Relaxed surfaces of NbTi2Si (P42/n)

Miller indices refer to the conventional cell with roughly a = 10.2 Å, c = 5.1 Å. A slab's termination, or an adsorbate's site, needn't be the most stable one. Unless it was free, the lattice is the bulk crystal's, which may come from another functional.

A (110) slab (16 Nb, 16 Si and 32 Ti atoms), relaxed in r2SCAN:
64
Lattice="5.1177 0 0 0 14.3088 0 0 0 27.6523" pbc="T T F"
Si 0.207 1.758 7.735
Ti 3.914 3.889 7.676
Si 4.911 8.912 7.735
Ti 1.203 11.044 7.676
Ti 2.77 1.326 7.766
Ti 2.348 8.481 7.766
Ti 0.084 6.365 7.997
Ti 5.034 13.52 7.997
Si 2.655 6.016 8.282
Si 2.463 13.17 8.282
Nb 1.443 3.738 8.94
Nb 3.675 10.893 8.94
Ti 1.316 0.689 9.987
Ti 3.801 7.844 9.987
Nb 4.042 2.251 10.128
Nb 1.075 9.405 10.128
Nb 3.937 4.984 10.398
Nb 1.18 12.138 10.398
Ti 1.299 6.458 10.476
Ti 3.819 13.612 10.476
Nb 1.421 3.424 11.622
Nb 3.697 10.578 11.622
Si 2.747 1.17 12.086
Si 2.371 8.324 12.086
Ti 0.164 0.833 12.586
Ti 4.953 7.988 12.586
Si 0.173 5.434 12.657
Si 4.945 12.588 12.657
Ti 2.703 5.936 13.003
Ti 2.415 13.09 13.003
Ti 3.865 3.342 13.117
Ti 1.252 10.496 13.117
Ti 1.252 3.813 14.535
Ti 3.865 10.967 14.535
Ti 2.415 1.218 14.649
Ti 2.703 8.373 14.649
Si 4.945 1.721 14.995
Si 0.173 8.875 14.995
Ti 4.953 6.321 15.066
Ti 0.164 13.476 15.066
Si 2.371 5.985 15.566
Si 2.747 13.139 15.566
Nb 3.697 3.731 16.031
Nb 1.421 10.885 16.031
Ti 3.819 0.697 17.176
Ti 1.299 7.851 17.176
Nb 1.18 2.171 17.255
Nb 3.937 9.325 17.255
Nb 1.075 4.904 17.524
Nb 4.042 12.058 17.524
Ti 3.801 6.465 17.665
Ti 1.316 13.62 17.665
Nb 3.675 3.416 18.713
Nb 1.443 10.57 18.713
Si 2.463 1.139 19.37
Si 2.655 8.293 19.37
Ti 5.034 0.789 19.655
Ti 0.084 7.943 19.655
Si 4.911 5.396 19.917
Ti 2.348 5.828 19.886
Si 0.207 12.551 19.917
Ti 2.77 12.982 19.886
Ti 1.203 3.265 19.977
Ti 3.914 10.419 19.977

A (100) slab (16 Nb, 16 Si and 32 Ti atoms), relaxed in r2SCAN:
64
Lattice="5.1177 0 0 0 10.1179 0 0 0 34.4496" pbc="T T F"
Si 2.651 0.383 7.432
Ti 0.053 0.911 7.506
Nb 1.654 6.759 8.19
Nb 3.919 8.384 8.364
Ti 2.401 2.741 8.565
Si 4.96 2.956 8.984
Ti 3.876 5.365 9.022
Ti 1.278 9.436 9.348
Ti 3.78 0.684 9.957
Si 0.18 7.157 10.191
Ti 1.291 4.715 10.284
Ti 2.702 7.317 10.736
Nb 1.117 1.702 11.05
Nb 3.695 3.575 11.236
Si 2.349 9.661 11.79
Ti 4.932 9.054 11.892
Ti 4.975 6.116 12.477
Si 2.392 5.514 12.564
Nb 3.659 1.483 13.012
Nb 1.123 3.361 13.224
Ti 2.733 7.862 13.637
Ti 1.243 0.34 14.026
Si 0.198 7.989 14.22
Ti 3.812 4.369 14.361
Ti 1.321 5.732 15.034
Si 4.926 2.127 15.172
Ti 3.872 9.781 15.373
Ti 2.392 2.252 15.767
Nb 4.01 6.735 16.155
Nb 1.452 8.656 16.379
Si 2.756 4.576 16.827
Ti 0.171 3.98 16.943
Ti 0.171 1.079 17.506
Si 2.756 0.483 17.623
Nb 1.452 6.521 18.071
Nb 4.01 8.442 18.295
Ti 2.392 2.807 18.683
Ti 3.872 5.396 19.077
Si 4.926 2.932 19.278
Ti 1.321 9.444 19.415
Ti 3.812 0.69 20.089
Si 0.198 7.188 20.229
Ti 1.243 4.719 20.423
Ti 2.733 7.314 20.813
Nb 1.123 1.697 21.226
Nb 3.659 3.576 21.438
Si 2.392 9.663 21.886
Ti 4.975 9.061 21.973
Ti 4.932 6.123 22.558
Si 2.349 5.516 22.66
Nb 3.695 1.484 23.214
Nb 1.117 3.357 23.399
Ti 2.702 7.86 23.714
Ti 1.291 0.344 24.166
Si 0.18 8.02 24.259
Ti 3.78 4.375 24.493
Ti 1.278 5.741 25.102
Ti 3.876 9.812 25.427
Si 4.96 2.103 25.466
Ti 2.401 2.318 25.885
Nb 3.919 6.793 26.086
Nb 1.654 8.418 26.26
Ti 0.053 4.148 26.944
Si 2.651 4.676 27.017

A (210) slab (24 Nb, 24 Si and 48 Ti atoms), relaxed in r2SCAN:
96
Lattice="5.1177 0 0 0 22.6242 0 0 0 27.6072" pbc="T T F"
Si 0.071 2.152 7.506
Ti 3.748 0.022 7.65
Si 2.397 5.243 7.883
Ti 2.595 2.658 8.022
Nb 1.125 9.129 7.969
Ti 0.125 17.952 8.011
Si 2.688 17.487 8.184
Ti 4.955 4.649 8.289
Ti 3.918 10.544 8.269
Ti 1.383 12.06 8.255
Nb 1.296 15.252 8.308
Ti 2.404 20.055 8.345
Nb 3.641 7.54 8.425
Si 4.975 20.47 8.435
Ti 1.219 0.061 8.887
Nb 4.149 13.412 8.952
Ti 1.191 6.828 9.646
Nb 3.988 15.863 9.88
Ti 5.011 2.269 10.076
Si 4.911 8.931 10.105
Nb 3.71 21.999 10.229
Ti 2.711 4.323 10.348
Ti 3.839 18.795 10.324
Si 2.422 1.762 10.428
Si 2.79 11.803 10.382
Ti 1.31 17.27 10.385
Ti 2.386 9.28 10.462
Nb 1.459 14.09 10.58
Ti 0.217 11.352 10.743
Si 0.187 4.699 10.864
Nb 1.073 20.226 10.896
Ti 3.846 6.789 11.218
Nb 1.114 0.139 12
Ti 3.897 13.55 12.012
Si 0.196 15.673 12.197
Si 2.376 18.609 12.454
Ti 3.819 1.536 12.569
Ti 1.327 3.044 12.579
Nb 1.43 6.244 12.569
Ti 0.18 9.002 12.599
Ti 2.723 16.05 12.673
Nb 3.686 20.915 12.67
Ti 2.4 11.078 12.848
Si 2.754 8.52 12.911
Ti 4.954 18.144 12.863
Nb 4.02 4.437 13.178
Si 4.937 11.449 13.312
Ti 1.252 13.566 13.528
Ti 1.252 20.37 14.079
Si 4.937 22.487 14.295
Nb 4.02 6.875 14.429
Si 2.754 2.792 14.697
Ti 4.954 15.793 14.744
Ti 2.4 0.235 14.759
Nb 3.686 13.021 14.937
Ti 2.723 17.886 14.935
Ti 0.18 2.31 15.008
Nb 1.43 5.068 15.038
Ti 1.327 8.268 15.028
Ti 3.819 9.776 15.039
Si 2.376 15.328 15.153
Si 0.196 18.263 15.411
Nb 1.114 11.173 15.607
Ti 3.897 20.386 15.596
Ti 3.846 4.523 16.39
Si 0.187 6.613 16.743
Nb 1.073 13.71 16.712
Ti 0.217 22.585 16.864
Nb 1.459 19.846 17.027
Ti 2.386 2.032 17.145
Si 2.422 9.551 17.179
Ti 1.31 16.666 17.222
Si 2.79 22.134 17.225
Ti 2.711 6.989 17.26
Ti 3.839 15.142 17.284
Nb 3.71 11.937 17.378
Si 4.911 2.382 17.502
Ti 5.011 9.043 17.531
Nb 3.988 18.073 17.727
Ti 1.191 4.485 17.961
Ti 1.219 11.251 18.72
Nb 4.149 20.524 18.656
Nb 3.641 3.772 19.182
Si 4.975 13.467 19.172
Ti 3.918 0.768 19.338
Ti 4.955 6.663 19.318
Ti 2.404 13.881 19.262
Nb 1.296 18.684 19.3
Si 2.688 16.449 19.423
Ti 1.383 21.876 19.353
Nb 1.125 2.183 19.638
Ti 2.595 8.654 19.586
Ti 0.125 15.984 19.597
Si 2.397 6.07 19.724
Ti 3.748 11.29 19.957
Si 0.071 9.16 20.101

A (101) slab (24 Nb, 24 Si and 48 Ti atoms), relaxed in r2SCAN:
96
Lattice="10.1179 0 0 0 11.3385 0 0 0 28.0132" pbc="T T F"
Si 2.86 2.034 7.446
Nb 8.424 9.986 7.664
Ti 7.863 7.066 7.79
Nb 3.259 4.526 8.058
Ti 1.1 0.282 8.165
Ti 0.49 3.024 8.153
Si 5.491 6.076 8.158
Ti 5.868 8.767 8.173
Si 9.689 5.415 8.547
Ti 3.891 11.216 8.459
Ti 5.328 2.255 8.567
Ti 0.239 7.978 8.592
Nb 8.408 1.427 8.894
Ti 7.307 4.297 8.856
Nb 3.472 7.259 9.341
Si 2.152 9.584 9.276
Si 7.969 8.633 9.681
Nb 6.766 10.996 9.853
Ti 2.771 2.566 10.034
Nb 1.682 5.375 10.124
Ti 9.793 10.295 10.162
Si 0.462 1.463 10.278
Ti 4.74 4.599 10.278
Si 4.569 0.808 10.645
Ti 6.111 7.142 10.565
Ti 9.392 3.681 10.657
Ti 4.43 9.415 10.679
Ti 9.076 6.669 10.818
Nb 6.519 2.482 11.183
Si 7.207 4.962 11.333
Ti 2.256 11.267 11.314
Nb 1.435 8.293 11.441
Nb 8.648 0.955 11.99
Si 2.957 4.26 12.141
Nb 3.615 6.766 12.229
Ti 7.883 9.278 12.158
Ti 1.069 2.55 12.599
Ti 0.699 5.513 12.728
Ti 5.744 11.155 12.691
Si 5.54 8.475 12.833
Ti 3.976 2.03 12.88
Ti 5.426 4.558 13.143
Si 9.645 7.741 13.214
Ti 0.333 10.266 13.184
Nb 8.437 3.806 13.373
Ti 7.299 6.649 13.355
Nb 3.378 9.627 13.649
Si 2.119 0.597 13.917
Si 7.999 10.953 14.096
Nb 6.74 1.923 14.365
Nb 1.681 7.743 14.64
Ti 2.819 4.901 14.659
Ti 9.784 1.283 14.829
Si 0.473 3.808 14.799
Ti 4.692 6.991 14.87
Ti 6.142 9.52 15.133
Si 4.578 3.075 15.18
Ti 4.374 0.394 15.322
Ti 9.419 6.036 15.286
Ti 9.049 8.999 15.414
Nb 6.503 4.783 15.785
Ti 2.234 2.272 15.855
Si 7.16 7.289 15.872
Nb 1.47 10.594 16.023
Nb 8.683 3.257 16.572
Ti 7.861 0.282 16.699
Si 2.911 6.587 16.68
Nb 3.599 9.067 16.831
Ti 1.042 4.88 17.195
Ti 5.688 2.134 17.335
Ti 4.007 4.408 17.448
Ti 0.726 7.868 17.356
Si 5.549 10.742 17.368
Ti 5.378 6.951 17.735
Si 9.656 10.087 17.735
Ti 0.325 1.254 17.851
Nb 8.436 6.175 17.889
Ti 7.346 8.984 17.979
Nb 3.351 0.553 18.16
Si 2.149 2.916 18.332
Si 7.966 1.965 18.737
Nb 6.646 4.291 18.672
Nb 1.71 10.122 19.119
Ti 2.811 7.253 19.157
Ti 9.879 3.571 19.421
Ti 4.79 9.295 19.446
Si 0.429 6.135 19.466
Ti 6.227 0.333 19.554
Ti 4.25 2.782 19.84
Ti 9.017 11.267 19.848
Si 4.627 5.473 19.856
Ti 9.627 8.526 19.86
Nb 6.858 7.024 19.955
Ti 2.255 4.483 20.223
Nb 1.694 1.563 20.349
Si 7.258 9.515 20.567

A (310) slab (32 Nb, 32 Si and 64 Ti atoms), relaxed in r2SCAN with the first 48 atoms held:
128
Lattice="5.1177 0 0 0 31.9955 0 0 0 27.2288" pbc="T T F"
Ti 4.951 0.311 11.423
Ti 0.167 16.309 11.423
Ti 1.246 4.905 11.545
Ti 3.871 20.903 11.545
Nb 4.007 11.654 11.552
Nb 1.111 27.651 11.552
Si 2.751 15.78 11.724
Si 2.367 31.778 11.724
Ti 2.725 2.328 11.984
Ti 2.392 18.325 11.984
Si 4.925 6.971 12.078
Si 0.192 22.968 12.078
Si 0.192 2.628 12.513
Si 4.925 18.626 12.513
Ti 2.392 7.271 12.606
Ti 2.725 23.269 12.606
Si 2.751 9.816 12.867
Si 2.367 25.814 12.867
Ti 3.871 4.693 13.045
Nb 4.007 13.943 13.039
Ti 1.246 20.691 13.045
Nb 1.111 29.94 13.039
Ti 0.167 9.288 13.167
Ti 4.951 25.285 13.167
Nb 1.448 12.055 13.44
Nb 3.67 28.052 13.44
Ti 1.313 15.248 13.789
Ti 3.805 31.245 13.789
Ti 1.313 0.75 14.001
Ti 3.805 16.748 14.001
Nb 1.448 3.943 14.35
Nb 3.67 19.941 14.35
Ti 0.167 6.71 14.623
Ti 4.951 22.708 14.623
Ti 3.871 11.304 14.745
Ti 1.246 27.302 14.745
Nb 4.007 2.055 14.751
Nb 1.111 18.053 14.751
Si 2.751 6.181 14.923
Si 2.367 22.179 14.923
Ti 2.392 8.727 15.184
Ti 2.725 24.725 15.184
Si 0.192 13.37 15.277
Si 4.925 29.367 15.277
Si 4.925 9.027 15.712
Si 0.192 25.025 15.712
Ti 2.725 13.67 15.806
Ti 2.392 29.668 15.806
Ti 1.187 2.699 7.566
Ti 3.931 18.697 7.566
Ti 3.744 4.258 7.715
Ti 1.374 20.255 7.715
Nb 3.769 7.132 8.175
Nb 1.349 23.13 8.175
Ti 4.979 9.816 8.331
Ti 0.139 25.814 8.331
Si 2.415 9.361 8.42
Si 2.703 25.359 8.42
Nb 1.044 5.225 8.481
Nb 4.074 21.223 8.481
Ti 1.353 14.403 8.563
Ti 3.765 30.401 8.563
Si 0.184 0.513 8.766
Si 4.934 16.511 8.766
Ti 2.695 11.848 8.972
Ti 2.423 27.846 8.972
Si 0.129 12.214 9.152
Si 4.988 28.211 9.152
Ti 2.712 0.891 9.408
Ti 2.406 16.889 9.408
Si 2.375 3.401 9.698
Si 2.743 19.398 9.698
Nb 1.12 7.504 9.825
Nb 3.998 23.502 9.825
Ti 3.873 14.291 9.925
Ti 1.244 30.289 9.925
Ti 4.944 2.871 9.965
Ti 0.174 18.869 9.965
Nb 3.656 5.662 10.266
Nb 1.462 21.66 10.266
Ti 3.79 8.838 10.576
Ti 1.327 24.836 10.576
Ti 1.274 10.325 10.77
Ti 3.843 26.322 10.77
Nb 1.412 13.492 11.12
Nb 3.706 29.489 11.12
Si 2.713 0.22 16.062
Si 2.405 16.218 16.062
Nb 4.038 4.344 16.226
Nb 1.08 20.342 16.226
Ti 1.227 11.11 16.275
Ti 3.891 27.107 16.275
Ti 4.997 15.692 16.379
Ti 0.12 31.69 16.379
Nb 1.401 2.516 16.659
Nb 3.716 18.514 16.659
Ti 1.272 5.687 17.017
Ti 3.845 21.685 17.017
Ti 3.79 7.169 17.216
Ti 1.328 23.166 17.216
Nb 3.67 10.345 17.531
Nb 1.447 26.342 17.531
Ti 3.873 1.701 17.874
Nb 1.157 8.448 17.925
Ti 5.039 13.132 17.887
Ti 1.245 17.698 17.874
Nb 3.96 24.446 17.925
Ti 0.078 29.129 17.887
Si 2.457 12.619 18.169
Si 2.661 28.616 18.169
Ti 2.609 15.157 18.375
Ti 2.509 31.155 18.375
Si 0.132 3.796 18.635
Si 4.986 19.794 18.635
Ti 2.7 4.135 18.777
Ti 2.418 20.133 18.777
Si 0.075 15.509 18.971
Si 5.043 31.507 18.971
Nb 1.044 10.67 19.109
Nb 4.073 26.667 19.109
Ti 1.383 1.611 19.217
Ti 3.735 17.609 19.217
Si 2.414 6.595 19.368
Si 2.703 22.592 19.368
Ti 4.969 6.204 19.475
Nb 3.7 8.822 19.528
Ti 0.149 22.202 19.475
Nb 1.418 24.82 19.528
